Relaxed structures from a DFT study of an adlayer of atomic P on Al/Ir-terminated IrAl(110)

They can include metastable forms and reference structures, such as a clean host or a free molecule. Learned potentials proposed many of the starting structures, and made any amorphous part.

A slab (Al32Ir32P16), relaxed in rev-vdW-DF2 with the first 32 atoms held:
80
Lattice="10.4141 0 0 -3.4714 9.8185 0 0 0 22.5" pbc="T T F"
Ir 0.868 1.227 6
Al 3.471 1.227 6
Ir 6.075 1.227 6
Al 8.678 1.227 6
Al 0 3.682 6
Ir 2.603 3.682 6
Al 5.207 3.682 6
Ir 7.81 3.682 6
Ir -0.868 6.136 6
Al 1.736 6.136 6
Ir 4.339 6.136 6
Al 6.943 6.136 6
Al -1.736 8.591 6
Ir 0.868 8.591 6
Al 3.471 8.591 6
Ir 6.075 8.591 6
Al 0 0 8.126
Ir 2.603 0 8.126
Al 5.207 0 8.126
Ir 7.81 0 8.126
Ir -0.868 2.455 8.126
Al 1.736 2.455 8.126
Ir 4.339 2.455 8.126
Al 6.943 2.455 8.126
Al -1.736 4.909 8.126
Ir 0.868 4.909 8.126
Al 3.471 4.909 8.126
Ir 6.075 4.909 8.126
Ir -2.603 7.364 8.126
Al 0 7.364 8.126
Ir 2.603 7.364 8.126
Al 5.207 7.364 8.126
Al -0.001 3.682 10.244
Ir 2.603 3.682 10.24
Al 5.207 3.682 10.243
Ir 7.81 3.682 10.242
Al -1.737 8.591 10.244
Ir 0.868 8.591 10.241
Al 3.472 8.591 10.244
Ir 6.075 8.591 10.242
Ir 0.867 1.228 10.265
Al 3.471 1.227 10.251
Ir 6.075 1.228 10.266
Al 8.678 1.227 10.252
Ir -0.868 6.136 10.266
Al 1.735 6.137 10.251
Ir 4.34 6.136 10.265
Al 6.943 6.136 10.252
Al 1.775 2.497 12.341
Al 6.983 2.493 12.344
Al 3.433 4.867 12.34
Al 8.639 4.871 12.343
Al 0.038 7.406 12.34
Al 5.246 7.401 12.343
Al 1.698 9.776 12.34
Al 6.904 9.78 12.343
Ir -0.836 2.462 12.411
Ir 4.373 2.458 12.408
Ir 0.833 4.905 12.409
Ir 6.042 4.902 12.411
Ir -2.571 7.37 12.412
Ir 2.638 7.367 12.408
Ir -0.902 9.814 12.408
Ir 4.306 9.81 12.411
P -0.242 1.133 14.541
P 4.991 1.128 14.526
P 1.949 1.324 14.525
P 7.183 1.319 14.539
P -1.979 6.043 14.54
P 3.256 6.037 14.526
P 0.213 6.233 14.525
P 5.447 6.226 14.54
P -0.999 3.171 14.736
P 4.192 3.15 14.735
P 1.013 4.211 14.735
P 6.204 4.19 14.737
P -2.735 8.081 14.737
P 2.458 8.06 14.734
P -0.722 9.121 14.735
P 4.47 9.101 14.736

A slab (Al32Ir32P16), relaxed in rev-vdW-DF2 with the first 32 atoms held:
80
Lattice="10.4141 0 0 -3.4714 9.8185 0 0 0 22.5" pbc="T T F"
Ir 0.868 1.227 6
Al 3.471 1.227 6
Ir 6.075 1.227 6
Al 8.678 1.227 6
Al 0 3.682 6
Ir 2.603 3.682 6
Al 5.207 3.682 6
Ir 7.81 3.682 6
Ir -0.868 6.136 6
Al 1.736 6.136 6
Ir 4.339 6.136 6
Al 6.943 6.136 6
Al -1.736 8.591 6
Ir 0.868 8.591 6
Al 3.471 8.591 6
Ir 6.075 8.591 6
Al 0 0 8.126
Ir 2.603 0 8.126
Al 5.207 0 8.126
Ir 7.81 0 8.126
Ir -0.868 2.455 8.126
Al 1.736 2.455 8.126
Ir 4.339 2.455 8.126
Al 6.943 2.455 8.126
Al -1.736 4.909 8.126
Ir 0.868 4.909 8.126
Al 3.471 4.909 8.126
Ir 6.075 4.909 8.126
Ir -2.603 7.364 8.126
Al 0 7.364 8.126
Ir 2.603 7.364 8.126
Al 5.207 7.364 8.126
Al 3.47 1.23 10.231
Ir 0.857 1.261 10.243
Al 0.018 3.695 10.245
Ir 2.61 3.671 10.245
Al 5.214 3.659 10.242
Al 1.725 6.144 10.225
Ir 4.35 6.123 10.236
Al 6.951 6.132 10.242
Al -1.726 8.589 10.24
Ir 0.866 8.587 10.229
Al 3.469 8.578 10.244
Ir 6.095 1.211 10.264
Al 8.691 1.22 10.254
Ir 7.819 3.676 10.271
Ir -0.88 6.154 10.258
Ir 6.075 8.589 10.269
Al 0.072 0.04 12.311
Al 3.528 4.834 12.302
Al -1.701 4.947 12.339
Ir 0.906 4.924 12.336
Ir 2.564 7.336 12.345
Al 5.157 7.304 12.334
Al 1.786 9.735 12.347
Ir -0.842 9.81 12.288
Ir 4.336 2.417 12.392
Al 6.967 2.402 12.352
Ir -0.836 2.471 12.416
Ir 6.078 4.901 12.412
Ir 7.794 7.351 12.415
Ir 4.378 9.804 12.468
Al 1.771 2.468 12.704
Al -0.024 7.403 12.729
P 2.64 5.59 14.381
P 4.522 0.827 14.495
P 6.409 3.556 14.513
P 7.138 8.648 14.502
P 2.404 0.178 14.646
P -0.456 1.727 14.618
P 9.044 3.738 14.589
P 4.891 8.456 14.564
P 0.46 5.121 14.669
P 5.87 5.653 14.736
P 7.933 6.608 14.696
P 2.176 7.691 14.732
P 7.805 0.713 14.772
P 4.247 2.947 14.77
P 1.611 2.14 15.337
P 0.019 7.213 15.304
